Relaxed structures from a DFT study of N on O's site in amorphous InGaZnO4 (cooled at 270 K/ps)

They can include metastable forms and reference structures, such as a clean host or a free molecule. Learned potentials proposed many of the starting structures, and made any amorphous part.

A periodic cell (Ga24In24NO95Zn24, net moment 1 μB), relaxed in HSE06:
168
Lattice="12.8664 0 0 0 12.8664 0 0 0 12.8664" pbc="T T T"
In 0.942 0.607 0.038
O 0.496 6.266 0.045
O 0.925 11.28 0.044
In 7.248 0.447 0.14
Zn 2.334 5.633 0.102
O 3.866 6.886 0.165
O 4.277 10.364 0.433
O 6.656 6.892 0.509
Zn 9.598 10.746 0.638
O 9.663 6.7 0.691
Ga 3.343 8.739 0.836
O 5.247 1.307 0.861
O 11.633 4.318 0.958
Zn 8.96 3.023 1.052
Zn 10.616 0.6 1.151
Zn 8.11 8.081 1.196
O 8.082 11.774 1.213
In 3.568 2.597 1.403
Ga 0.251 3.284 1.449
O 5.179 4.073 1.386
O 2.038 4.185 1.445
O 12.411 1.483 1.508
In 0.202 10.032 1.565
O 2.172 1.138 1.683
O 7.85 1.629 1.826
Ga 10.575 5.577 1.84
Zn 5.212 6.38 1.957
O 1.807 8.763 1.992
O 11.016 9.947 2.141
Zn 6.216 2.488 2.215
O 4.454 8.405 2.336
O 9.177 4.469 2.398
Zn 7.957 12.706 2.914
O 10.164 0.168 2.997
O 8.285 8.523 3.073
In 4.927 10.326 3.054
O 0.418 11.654 3.075
In 0.796 0.958 3.249
O 3.761 5.86 3.233
O 11.139 6.732 3.159
Ga 2.221 4.63 3.281
Zn 11.348 11.571 3.343
O 0.539 3.385 3.412
O 6.628 6.305 3.453
O 6.041 11.949 3.494
Ga 7.845 4.886 3.574
In 10.271 8.672 3.642
O 3.487 3.238 3.747
O 1.283 6.165 3.714
In 2.751 7.776 3.651
O 6.598 3.492 3.814
Zn 4.962 4.634 4.176
Ga 6.989 7.967 4.294
O 3.225 10.298 4.319
Ga 12.517 6.613 4.392
Zn 1.71 11.375 4.604
O 8.046 0.637 4.729
O 5.714 9.189 4.69
In 10.103 1.215 4.826
O 12.264 1.267 4.838
O 10.671 10.541 4.808
O 2.151 0.535 4.86
O 12.857 8.375 4.888
Ga 12.438 3.314 5.073
Zn 3.568 1.852 5.157
O 10.535 3.21 5.168
Zn 7.104 2.299 5.26
O 8.354 5.08 5.292
In 6.271 12.237 5.539
O 12.265 5.206 5.61
O 3.017 7.855 5.688
O 10.408 8.108 5.691
O 5.46 1.312 5.778
O 5.51 4.993 6.048
O 7.541 7.614 6.057
Ga 11.661 9.568 6.086
In 4.129 9.546 6.172
O 7.682 10.899 6.192
Zn 9.478 11.394 6.156
O 0.459 11.517 6.208
O 0.915 2.845 6.372
Zn 1.296 7.943 6.418
In 0.736 0.732 6.496
Ga 9.451 4.088 6.471
Ga 7.054 5.884 6.584
O 9.896 0.39 6.826
O 8.199 2.76 6.837
O 4.78 11.485 6.919
O 3.591 2.643 7.019
Ga 9.405 7.387 7.004
Ga 4.496 4.313 7.385
O 0.085 9.225 7.393
Ga 12.228 5.418 7.462
O 10.735 10.65 7.483
O 8.682 5.702 7.563
In 7.253 9.515 7.574
O 0.692 6.708 7.767
O 5.359 8.898 7.824
Ga 8.676 1.336 7.913
In 5.294 1.536 7.887
Ga 1.911 3.316 7.888
O 10.766 4.074 7.854
O 2.722 9.978 7.88
Ga 1.047 10.838 7.855
O 2.916 4.904 7.982
O 10.956 6.739 8.097
O 7.099 0.44 8.154
O 12.363 1.2 8.248
O 2.028 12.528 8.199
Zn 11.169 12.495 8.184
O 8.876 8.532 8.317
O 6.094 6.212 8.404
Ga 3.753 11.639 8.516
O 0.329 4.239 8.632
O 5.575 3.494 8.657
Ga 11.853 2.897 8.859
In 12.161 8.186 8.998
Ga 5.17 7.665 9.104
Zn 9.713 10.266 9.188
O 4.668 0.254 9.344
In 1.91 6.056 9.339
O 2.071 2.351 9.517
Ga 6.519 4.818 9.532
In 9.659 5.697 9.517
O 9.393 1.628 9.559
O 3.474 7.419 9.635
O 7.663 10.433 9.574
O 0.676 10.499 9.705
Zn 6.796 12.187 9.691
Zn 1.42 0.505 9.84
O 8.194 4.294 9.87
In 2.419 9.222 9.935
O 10.64 11.922 9.96
O 3.859 10.716 10.234
O 0.819 7.656 10.27
O 10.937 9.189 10.327
O 11.466 3.044 10.639
O 5.814 8.347 10.849
Zn 7.848 8.842 10.785
Zn 8.419 2.686 10.937
O 11.203 6.096 10.898
O 8.611 7.017 10.878
In 10.792 0.911 11.012
O 12.805 0.289 11.091
O 1.884 4.945 11.088
O 5.634 5.307 11.111
Ga 2.205 3.148 11.152
In 12.142 10.966 11.27
In 4.635 0.822 11.447
O 6.597 1.88 11.399
O 2.667 0.178 11.611
Zn 5.28 10.344 11.576
O 6.157 12.103 11.558
In 12.394 4.632 11.763
In 10.431 7.87 11.934
O 3.814 2.801 11.979
Ga 5.41 6.925 12.003
Ga 0.687 7.871 12.132
N 2.262 8.945 12.112
Zn 2.774 11.177 12.236
O 0.821 2.845 12.408
In 5.846 3.606 12.363
Zn 8.196 5.85 12.416
O 9.508 1.552 12.564
O 7.935 3.992 12.583
O 12.187 8.99 12.639
O 8.809 9.19 12.584
O 10.95 11.943 12.786

A periodic cell (Ga24In24NO95Zn24, charge -1), relaxed in r2SCAN:
168
Lattice="12.8664 0 0 0 12.8664 0 0 0 12.8664" pbc="T T T"
In 0.917 0.661 0.037
O 0.523 6.372 0.028
In 7.302 0.482 0.115
Zn 2.316 5.653 0.12
O 3.903 6.784 0.19
O 0.729 11.42 0.185
O 6.674 6.885 0.485
O 4.346 10.401 0.641
Zn 9.581 10.765 0.63
O 9.677 6.72 0.68
Ga 3.351 8.694 0.805
O 5.263 1.343 0.868
O 11.65 4.372 0.948
Zn 8.955 3.055 1.065
Zn 10.591 0.632 1.154
Zn 8.092 8.096 1.164
O 8.061 11.774 1.218
In 3.56 2.618 1.447
O 5.174 4.106 1.399
O 12.371 1.519 1.536
Ga 0.233 3.307 1.467
O 2.011 4.205 1.46
In 0.184 10.005 1.611
O 2.164 1.142 1.695
O 7.869 1.648 1.848
Ga 10.586 5.615 1.846
Zn 5.162 6.333 1.933
O 1.787 8.723 1.982
O 10.961 9.987 2.114
Zn 6.209 2.471 2.226
O 4.431 8.32 2.325
O 9.191 4.49 2.401
In 4.9 10.344 2.906
Zn 7.925 12.708 2.907
O 10.139 0.176 2.985
O 8.258 8.527 3.038
O 0.399 11.634 3.135
O 11.142 6.775 3.167
In 0.788 0.938 3.261
Ga 2.19 4.637 3.312
O 3.73 5.829 3.275
Zn 11.329 11.597 3.335
O 0.528 3.392 3.432
O 6.596 6.297 3.431
O 6.02 11.976 3.444
Ga 7.827 4.893 3.554
In 10.233 8.707 3.639
O 3.47 3.207 3.744
O 1.247 6.176 3.73
In 2.735 7.788 3.661
O 6.584 3.486 3.806
Zn 4.949 4.62 4.176
Ga 6.953 7.972 4.255
O 3.206 10.26 4.262
Ga 12.501 6.658 4.435
O 5.706 9.231 4.613
Zn 1.702 11.326 4.63
O 8.03 0.644 4.722
In 10.092 1.213 4.829
O 10.683 10.551 4.803
O 2.157 0.5 4.873
O 12.257 1.256 4.855
O 0.052 8.421 4.912
Ga 12.429 3.315 5.089
Zn 3.566 1.828 5.157
O 10.524 3.217 5.172
Zn 7.1 2.313 5.262
O 8.326 5.057 5.279
In 6.275 12.224 5.488
O 12.244 5.212 5.618
O 3.034 7.821 5.71
O 10.465 8.1 5.67
O 5.459 1.315 5.756
O 5.499 4.978 6.038
O 7.551 7.614 6.011
In 4.145 9.539 6.124
Ga 11.726 9.606 6.088
O 7.704 10.873 6.122
Zn 9.488 11.392 6.156
O 0.443 11.466 6.224
O 0.919 2.846 6.368
In 0.749 0.712 6.514
Ga 9.436 4.089 6.479
Zn 1.334 7.955 6.473
Ga 7.044 5.894 6.575
O 9.896 0.382 6.828
O 8.186 2.748 6.846
O 4.805 11.481 6.876
O 3.576 2.614 7.019
Ga 9.429 7.385 6.965
Ga 4.485 4.291 7.375
Ga 12.232 5.386 7.474
O 8.692 5.702 7.537
O 0.099 9.207 7.453
O 10.752 10.652 7.469
In 7.273 9.524 7.553
O 5.388 8.848 7.745
O 0.7 6.677 7.775
Ga 8.671 1.316 7.922
In 5.301 1.514 7.877
Ga 1.897 3.282 7.912
O 10.754 4.057 7.869
O 2.746 9.965 7.863
Ga 1.069 10.82 7.895
O 2.909 4.868 8.004
O 10.961 6.722 8.064
O 7.103 0.397 8.153
O 12.357 1.197 8.246
O 2.065 12.532 8.165
Zn 11.194 12.485 8.173
O 8.906 8.527 8.287
O 6.131 6.197 8.38
Ga 3.807 11.606 8.482
O 5.576 3.475 8.645
O 0.319 4.203 8.658
Ga 11.818 2.874 8.899
In 12.174 8.117 9.037
Ga 5.219 7.67 9.085
Zn 9.724 10.252 9.175
O 4.668 0.247 9.351
In 1.934 6.066 9.355
O 9.418 1.649 9.549
O 2.078 2.298 9.537
Ga 6.521 4.797 9.52
In 9.662 5.702 9.501
O 3.526 7.378 9.589
O 7.68 10.429 9.555
Zn 6.738 12.141 9.693
O 0.78 10.586 9.765
Zn 1.457 0.416 9.854
O 8.205 4.283 9.852
O 10.645 11.906 9.933
In 2.543 9.223 9.993
O 4.12 10.617 10.082
O 0.885 7.698 10.283
O 10.96 9.206 10.316
O 11.435 3.074 10.679
O 11.258 6.157 10.829
O 5.847 8.293 10.825
Zn 7.822 8.855 10.798
Zn 8.433 2.702 10.944
O 8.636 7.031 10.871
In 10.766 0.876 11.031
O 12.807 0.316 11.065
O 1.85 4.934 11.102
O 5.616 5.269 11.087
Ga 2.187 3.136 11.153
In 12.153 10.976 11.288
O 6.594 1.892 11.37
In 4.609 0.79 11.471
O 2.668 0.022 11.647
O 6.172 12.118 11.586
In 12.426 4.695 11.748
Zn 5.163 10.45 11.712
In 10.468 7.895 11.935
O 3.78 2.763 11.998
Ga 5.413 6.896 11.98
N 2.362 9.104 12.12
Ga 0.824 8.008 12.153
O 0.81 2.846 12.422
In 5.833 3.593 12.371
Zn 8.202 5.866 12.399
Zn 2.548 11.061 12.382
O 9.446 1.589 12.554
O 7.933 4.012 12.587
O 12.207 9.037 12.631
O 8.81 9.209 12.568
O 10.834 12.037 12.707

A periodic cell (Ga24In24NO95Zn24, charge -1), relaxed in HSE06:
168
Lattice="12.8664 0 0 0 12.8664 0 0 0 12.8664" pbc="T T T"
In 0.915 0.667 0.036
O 0.534 6.376 0.007
In 7.27 0.49 0.129
Zn 2.32 5.651 0.107
O 3.908 6.795 0.181
O 0.716 11.429 0.19
O 6.675 6.888 0.479
Zn 9.573 10.766 0.605
O 9.689 6.715 0.674
O 4.327 10.403 0.657
Ga 3.336 8.702 0.805
O 5.24 1.33 0.87
O 11.67 4.382 0.951
Zn 8.946 3.055 1.057
Zn 10.594 0.619 1.151
Zn 8.112 8.08 1.169
O 8.071 11.797 1.201
In 3.555 2.61 1.426
O 5.167 4.079 1.388
O 12.377 1.52 1.53
Ga 0.242 3.303 1.465
O 2.019 4.199 1.454
In 0.182 10.009 1.603
O 2.148 1.162 1.691
O 7.853 1.651 1.836
Ga 10.586 5.609 1.843
Zn 5.171 6.358 1.934
O 1.781 8.738 1.995
O 10.984 9.967 2.131
Zn 6.201 2.482 2.223
O 4.411 8.329 2.325
O 9.191 4.491 2.401
In 4.887 10.34 2.925
Zn 7.932 12.71 2.905
O 10.157 0.175 2.995
O 8.281 8.511 3.048
O 0.404 11.643 3.132
O 11.142 6.76 3.169
In 0.781 0.939 3.254
Ga 2.203 4.625 3.299
O 3.738 5.826 3.263
Zn 11.334 11.58 3.347
O 0.534 3.392 3.428
O 6.612 6.294 3.429
O 6.031 11.949 3.451
Ga 7.836 4.888 3.565
In 2.74 7.761 3.642
In 10.25 8.691 3.644
O 3.478 3.211 3.739
O 1.261 6.163 3.723
O 6.595 3.484 3.812
Zn 4.956 4.619 4.175
Ga 6.968 7.966 4.261
O 3.235 10.313 4.286
Ga 12.51 6.63 4.42
O 5.706 9.211 4.602
Zn 1.71 11.357 4.63
O 8.041 0.639 4.72
In 10.097 1.215 4.83
O 12.26 1.262 4.849
O 10.679 10.535 4.809
O 2.145 0.525 4.865
O 0.008 8.386 4.926
Ga 12.439 3.307 5.087
Zn 3.563 1.839 5.162
O 10.533 3.208 5.178
Zn 7.102 2.297 5.267
O 8.334 5.049 5.288
In 6.262 12.216 5.483
O 12.257 5.202 5.617
O 3.012 7.857 5.676
O 10.419 8.106 5.681
O 5.461 1.297 5.773
O 5.498 4.976 6.042
O 7.545 7.596 6.012
In 4.152 9.538 6.121
Ga 11.677 9.57 6.106
Zn 9.476 11.389 6.148
O 7.683 10.892 6.157
O 0.464 11.5 6.245
O 0.929 2.838 6.368
In 0.746 0.72 6.509
Ga 9.443 4.082 6.482
Zn 1.316 7.963 6.459
Ga 7.045 5.882 6.574
O 9.888 0.381 6.822
O 8.199 2.744 6.846
O 4.817 11.465 6.89
O 3.59 2.623 7.024
Ga 9.397 7.388 6.981
Ga 4.496 4.294 7.387
O 0.084 9.223 7.445
Ga 12.229 5.398 7.469
O 8.689 5.7 7.544
O 10.728 10.646 7.469
In 7.257 9.55 7.583
O 5.395 8.828 7.731
O 0.697 6.686 7.773
Ga 8.675 1.319 7.926
In 5.302 1.513 7.885
Ga 1.905 3.29 7.907
O 10.761 4.066 7.867
O 2.746 9.961 7.867
Ga 1.08 10.823 7.897
O 2.92 4.868 8.015
O 10.959 6.734 8.074
O 7.104 0.424 8.183
O 12.353 1.204 8.23
O 2.077 12.525 8.184
Zn 11.183 12.488 8.167
O 8.871 8.53 8.293
O 6.113 6.173 8.376
Ga 3.805 11.605 8.487
O 5.59 3.468 8.642
O 0.325 4.212 8.633
Ga 11.837 2.884 8.888
In 12.181 8.13 9.028
Ga 5.209 7.652 9.072
Zn 9.727 10.254 9.184
In 1.931 6.073 9.345
O 4.665 0.255 9.354
O 2.067 2.31 9.532
Ga 6.529 4.789 9.521
In 9.668 5.704 9.502
O 9.419 1.639 9.557
O 3.51 7.39 9.566
O 7.681 10.438 9.568
Zn 6.744 12.152 9.708
O 0.775 10.576 9.764
Zn 1.464 0.425 9.86
O 8.212 4.294 9.867
O 10.663 11.913 9.936
In 2.543 9.227 9.996
O 4.113 10.617 10.088
O 0.88 7.699 10.271
O 10.964 9.195 10.309
O 11.466 3.071 10.666
O 11.245 6.136 10.845
O 5.855 8.252 10.797
Zn 7.817 8.836 10.792
Zn 8.433 2.697 10.948
O 8.653 7.024 10.869
In 10.776 0.884 11.027
O 12.809 0.321 11.074
Ga 2.184 3.144 11.146
O 1.845 4.936 11.083
O 5.624 5.257 11.089
In 12.155 10.983 11.283
O 6.592 1.894 11.394
In 4.601 0.803 11.468
O 6.154 12.139 11.596
O 2.67 0.031 11.659
Zn 5.129 10.494 11.734
In 12.427 4.693 11.753
In 10.471 7.889 11.925
O 3.781 2.766 11.983
Ga 5.417 6.887 11.975
Ga 0.815 8.013 12.137
N 2.354 9.106 12.116
O 0.818 2.853 12.421
In 5.833 3.595 12.369
Zn 8.208 5.865 12.398
Zn 2.525 11.066 12.393
O 9.474 1.596 12.555
O 7.921 4.014 12.59
O 12.203 9.038 12.621
O 8.818 9.195 12.566
O 10.839 12.025 12.698
